Relaxed structures: I4/mmm WSi2(110) on Pm-3m LaZn(111)

4 cells of WSi2(110) on 3 of LaZn(111), with [1-1-1] along [1-21]; the film is strained by +1.7% and +1.0% in the plane and −0.2% along its normal. The learned potential PET-MAD placed the film on the substrate, for up to three pairs of terminations. DFT then relaxed up to 6 Å on each side of the interface, with the rest of the substrate held and the rest of the film rigid, and the same atoms of each slab alone.

The interface (18 La, 48 Si, 24 W and 18 Zn atoms), relaxed in r2SCAN+rVV10:
108
Lattice="0 9.1523 0 -7.9261 -4.5761 0 0 0 38.4" pbc="T T F"
La -5.291 -0.012 6.826
La -2.649 4.564 6.826
La -0.007 9.14 6.826
Zn -5.29 3.041 7.72
Zn -0.006 3.041 7.72
Zn -2.648 7.617 7.72
La -2.644 1.522 8.835
La -5.286 6.099 8.835
La -0.002 6.099 8.835
Zn -5.287 -0.001 9.86
Zn -0.003 -0.001 9.86
Zn -2.645 4.576 9.86
La -2.649 -1.527 10.964
La -5.291 3.049 10.964
La -0.007 3.049 10.964
Zn -5.284 -3.051 12.012
Zn -2.642 1.525 12.012
Zn 0 6.101 12.012
La -5.284 0 13.091
La 0 0 13.091
La -2.642 4.576 13.091
Zn -2.812 -1.613 14.216
Zn -5.136 2.974 14.217
Zn -0.01 3.233 14.238
La -5.457 -3.147 15.196
La -2.519 1.447 15.234
La -7.912 1.7 15.202
Zn -5.295 -0.019 16.097
Zn -2.631 4.583 16.094
Zn -7.886 4.567 17.387
La -2.902 7.471 17.617
La -5.002 2.886 17.695
La -0.001 3.35 17.697
Zn -5.755 5.815 18.346
Zn -2.121 1.203 18.391
Zn -0.004 6.678 18.375
Si -2.72 -0.106 20.348
Si -5.295 0.011 20.274
Si -2.62 4.532 20.271
W -7.9 4.57 20.272
Si -1.43 6.819 20.347
Si -6.595 -2.249 20.389
Si -6.519 2.25 20.352
Si -1.284 2.352 20.358
Si -5.227 4.538 20.38
W -3.929 2.232 20.462
W -0.016 4.599 20.463
W -4.002 6.822 20.455
Si -0.644 1.109 22.53
Si -7.271 3.431 22.529
Si -4.623 -1.155 22.592
Si -7.258 -1.147 22.612
W -5.934 1.139 22.639
Si -3.292 1.124 22.598
Si -4.603 3.41 22.609
W -1.965 3.413 22.635
W -5.951 5.696 22.618
Si -3.297 5.695 22.59
Si -0.653 5.712 22.599
W -1.966 7.997 22.624
Si -6.598 2.269 24.849
Si -1.318 2.273 24.849
Si -6.597 -2.316 24.86
W -7.922 -0.016 24.874
Si -5.282 -0.01 24.868
Si -2.63 -0.022 24.862
W -3.956 2.27 24.874
W -7.921 4.558 24.864
Si -5.287 4.564 24.862
Si -2.632 4.554 24.869
W -3.958 6.847 24.866
Si -1.317 6.856 24.86
Si -4.613 -1.174 27.118
Si -7.269 -1.149 27.118
W -5.94 1.126 27.118
Si -3.306 1.139 27.118
Si -0.65 1.114 27.118
Si -7.269 3.427 27.118
Si -4.613 3.402 27.118
W -1.977 3.414 27.118
W -5.94 5.702 27.118
Si -3.306 5.715 27.118
Si -0.65 5.691 27.118
W -1.977 7.99 27.118
W -7.92 -0.017 29.315
W -3.957 2.271 29.315
W -7.92 4.559 29.315
W -3.957 6.848 29.315
Si -6.597 -2.31 29.385
Si -5.282 -0.012 29.384
Si -2.634 -0.022 29.385
Si -6.597 2.266 29.385
Si -1.319 2.276 29.384
Si -5.282 4.564 29.384
Si -2.634 4.554 29.385
Si -1.319 6.852 29.384
W -5.937 1.125 31.496
W -1.974 3.413 31.496
W -5.937 5.701 31.496
W -1.974 7.989 31.496
Si -4.603 -1.187 31.642
Si -7.277 -1.134 31.645
Si -0.64 1.101 31.642
Si -3.313 1.154 31.645
Si -7.277 3.442 31.645
Si -4.603 3.389 31.642
Si -3.313 5.73 31.645
Si -0.64 5.677 31.642

The strained slab of I4/mmm WSi2(110) alone (48 Si and 24 W atoms), relaxed in r2SCAN+rVV10:
72
Lattice="0 9.1523 0 -7.9261 -4.5761 0 0 0 25.6" pbc="T T F"
Si -6.596 -2.375 7.109
Si -2.632 -0.087 7.109
Si -5.31 0.041 7.109
Si -6.596 2.201 7.109
Si -1.347 2.329 7.109
Si -2.632 4.489 7.109
Si -5.31 4.617 7.11
Si -1.347 6.905 7.109
W -3.971 2.265 7.275
W -0.008 4.553 7.275
W -3.971 6.841 7.275
W -0.008 9.129 7.275
Si -7.277 -1.158 9.382
Si -4.628 -1.176 9.382
W -5.953 1.121 9.44
Si -3.314 1.13 9.382
Si -0.665 1.112 9.382
Si -7.277 3.418 9.382
Si -4.628 3.4 9.382
W -1.99 3.409 9.44
W -5.953 5.697 9.44
Si -3.314 5.706 9.382
Si -0.665 5.688 9.382
W -1.99 7.985 9.44
Si -6.611 -2.314 11.661
Si -5.294 -0.019 11.661
Si -2.648 -0.026 11.661
Si -6.611 2.262 11.661
W -3.971 2.265 11.673
Si -1.331 2.269 11.661
Si -5.294 4.557 11.661
Si -2.648 4.55 11.661
W -0.008 4.553 11.673
W -3.971 6.841 11.673
Si -1.331 6.845 11.661
W -0.008 9.13 11.673
Si -7.281 -1.154 13.921
Si -4.625 -1.179 13.921
W -5.953 1.121 13.92
Si -3.318 1.134 13.921
Si -0.662 1.109 13.921
Si -7.281 3.422 13.921
Si -4.625 3.397 13.921
W -1.989 3.409 13.92
W -5.953 5.697 13.92
Si -3.318 5.71 13.921
Si -0.662 5.686 13.921
W -1.989 7.985 13.92
W -3.969 2.266 16.118
W -0.006 4.554 16.118
W -3.969 6.843 16.118
W -0.006 9.131 16.118
Si -6.609 -2.315 16.188
Si -5.295 -0.017 16.186
Si -2.646 -0.027 16.188
Si -6.609 2.261 16.188
Si -1.331 2.271 16.186
Si -2.646 4.549 16.188
Si -5.295 4.559 16.186
Si -1.331 6.847 16.186
W -5.949 1.12 18.298
W -1.986 3.408 18.298
W -5.949 5.696 18.298
W -1.986 7.985 18.298
Si -4.616 -1.192 18.445
Si -7.289 -1.139 18.447
Si -3.326 1.149 18.447
Si -0.653 1.096 18.445
Si -7.289 3.437 18.447
Si -4.616 3.384 18.445
Si -3.326 5.725 18.447
Si -0.653 5.672 18.445

The interface (18 La, 48 Si, 24 W and 18 Zn atoms), relaxed in r2SCAN+rVV10:
108
Lattice="0 9.1523 0 -7.9261 -4.5761 0 0 0 38.4" pbc="T T F"
Zn -5.291 3.044 7.006
Zn -0.006 3.044 7.006
Zn -2.648 7.62 7.006
La -2.648 1.517 7.559
La -5.29 6.093 7.559
La -0.006 6.093 7.559
Zn -5.291 -0.008 8.602
Zn -2.649 4.568 8.602
Zn -0.007 9.145 8.602
La -2.648 -1.528 9.908
La -5.29 3.049 9.908
La -0.006 3.049 9.908
Zn -5.285 -3.049 10.822
Zn -2.643 1.527 10.822
Zn 0 6.103 10.822
La -5.284 0 11.942
La 0 0 11.942
La -2.642 4.576 11.942
Zn -2.642 -1.525 13.021
Zn -5.284 3.051 13.021
Zn 0 3.051 13.021
La -5.242 6.058 14.117
La -2.673 1.523 14.287
La 0 6.078 14.283
Zn -5.152 -0.006 14.916
Zn -7.911 4.453 14.866
Zn -2.739 4.61 14.955
La -7.534 -1.836 16.009
La -2.873 7.326 16.793
La -5.37 3.471 16.916
Zn -3.13 1.192 17.516
La -5.863 0.138 17.802
La -0.228 0.3 17.818
La -1.944 3.852 17.777
Zn -0.224 6.47 17.985
Zn -5.353 -2.905 18.141
Si -4.322 2.665 19.871
Si -1.682 7.267 19.942
Si -4.304 -1.795 20.059
Si -5.698 4.877 20.113
Si -0.309 4.976 20.121
W -2.979 0.398 20.208
W -3.037 5.014 20.212
W -6.99 -1.919 20.267
Si -1.625 2.584 20.287
W -6.923 2.669 20.287
Si -5.596 0.432 20.462
Si -0.345 0.355 20.494
Si -6.288 -3.042 22.417
Si -7.626 -0.758 22.426
Si -2.348 -0.767 22.399
Si -3.658 1.542 22.402
Si -2.364 3.845 22.405
Si -3.663 6.103 22.392
W -1.012 6.106 22.433
W -4.968 -0.774 22.502
W -1.036 1.544 22.526
Si -6.302 1.561 22.49
Si -7.604 3.781 22.504
W -4.983 3.823 22.471
W -6.964 -1.903 24.718
Si -4.32 -1.905 24.726
Si -5.635 0.374 24.715
W -2.999 0.384 24.712
Si -0.362 0.389 24.73
W -6.965 2.668 24.732
Si -4.32 2.684 24.703
Si -1.683 2.679 24.73
Si -5.629 4.955 24.691
W -2.995 4.968 24.71
Si -0.367 4.97 24.688
Si -1.681 7.238 24.697
Si -6.311 -3.036 26.968
Si -7.617 -0.772 26.968
W -4.982 -0.761 26.967
Si -2.348 -0.748 26.968
Si -6.311 1.54 26.968
Si -3.654 1.516 26.968
W -1.019 1.527 26.967
Si -7.617 3.804 26.968
W -4.982 3.815 26.967
Si -2.348 3.829 26.968
Si -3.654 6.092 26.968
W -1.019 6.104 26.967
W -6.961 -1.903 29.165
Si -4.324 -1.899 29.233
Si -5.638 0.379 29.235
W -2.998 0.385 29.165
Si -0.361 0.39 29.233
W -6.961 2.673 29.165
Si -4.324 2.677 29.233
Si -1.675 2.667 29.235
Si -5.638 4.955 29.235
W -2.998 4.961 29.165
Si -0.361 4.966 29.233
Si -1.675 7.244 29.235
W -4.979 -0.761 31.345
W -1.016 1.527 31.345
W -4.979 3.815 31.345
W -1.016 6.103 31.345
Si -6.318 -3.021 31.494
Si -7.608 -0.786 31.492
Si -2.355 -0.732 31.494
Si -3.645 1.502 31.492
Si -6.318 1.556 31.494
Si -7.608 3.79 31.492
Si -2.355 3.844 31.494
Si -3.645 6.078 31.492
